Relaxed structures: I4/mmm Pa(101) on Fm-3m Cu(100)

4 cells of Pa(101) on 6 of Cu(100), with [10-1] along [011]; the film is strained by +0.1% and −3.2% in the plane and +2.0% along its normal. The learned potential PET-MAD placed the film on the substrate, for up to three pairs of terminations. DFT then relaxed up to 6 Å on each side of the interface, with the rest of the substrate held and the rest of the film rigid, and the same atoms of each slab alone.

The interface (Cu42Pa20), relaxed in r2SCAN+rVV10:
62
Lattice="5.0479 0 0 0 7.5718 0 0 0 38.4" pbc="T T F"
Cu 0 2.523 7.631
Cu 2.524 2.523 7.631
Cu 0 5.047 7.631
Cu 2.524 5.047 7.631
Cu 0 7.57 7.631
Cu 2.524 7.57 7.631
Cu 1.261 1.261 9.349
Cu 3.785 1.261 9.349
Cu 1.261 3.784 9.349
Cu 3.785 3.784 9.349
Cu 1.261 6.308 9.349
Cu 3.785 6.308 9.349
Cu 0.001 0.001 11.127
Cu 2.525 0.001 11.127
Cu 0.001 2.525 11.127
Cu 2.525 2.525 11.127
Cu 0.001 5.049 11.127
Cu 2.525 5.049 11.127
Cu 1.262 1.262 12.881
Cu 3.786 1.262 12.881
Cu 1.262 3.786 12.881
Cu 3.786 3.786 12.881
Cu 1.262 6.31 12.881
Cu 3.786 6.31 12.881
Cu 0.001 0.003 14.674
Cu 2.523 0.005 14.672
Cu 0.001 2.52 14.671
Cu 2.526 2.521 14.676
Cu 2.522 5.047 14.669
Cu 5.046 5.052 14.669
Cu 1.257 3.793 16.433
Cu 3.777 6.311 16.432
Cu 1.267 1.252 16.467
Cu 3.793 1.27 16.472
Cu 3.791 3.779 16.461
Cu 1.261 6.318 16.468
Cu 2.503 2.556 18.227
Cu 5.029 5.044 18.228
Cu 2.521 5.056 18.227
Cu 5.019 7.539 18.246
Cu 2.557 0.003 18.271
Cu 0.054 2.524 18.261
Pa 1.197 0.601 20.689
Pa 3.729 2.138 20.688
Pa 1.214 4.148 20.665
Pa 3.727 6.107 20.681
Pa 3.416 4.215 23.032
Pa 0.902 6.083 23.021
Pa 3.399 0.363 23.061
Pa 0.87 2.338 23.067
Pa 0.288 0.414 25.523
Pa 2.812 2.307 25.523
Pa 0.288 4.2 25.523
Pa 2.812 6.093 25.523
Pa 2.363 0.422 28.068
Pa 4.887 2.315 28.068
Pa 2.363 4.208 28.068
Pa 4.887 6.101 28.068
Pa 4.715 0.439 30.565
Pa 2.191 2.332 30.565
Pa 4.715 4.225 30.565
Pa 2.191 6.118 30.565

The strained slab of I4/mmm Pa(101) alone (Pa20), relaxed in r2SCAN+rVV10:
20
Lattice="5.0479 0 0 0 7.5718 0 0 0 24" pbc="T T F"
Pa 1.641 0.472 7.294
Pa 4.152 2.334 7.281
Pa 1.641 4.257 7.294
Pa 4.152 6.121 7.281
Pa 3.821 0.456 9.645
Pa 1.299 2.361 9.635
Pa 3.821 4.242 9.644
Pa 1.299 6.147 9.635
Pa 0.707 0.449 12.107
Pa 3.231 2.342 12.107
Pa 0.707 4.235 12.107
Pa 3.231 6.128 12.107
Pa 2.783 0.456 14.652
Pa 0.259 2.349 14.652
Pa 2.783 4.242 14.652
Pa 0.259 6.135 14.652
Pa 0.086 0.474 17.149
Pa 2.61 2.367 17.149
Pa 0.086 4.26 17.149
Pa 2.61 6.153 17.149
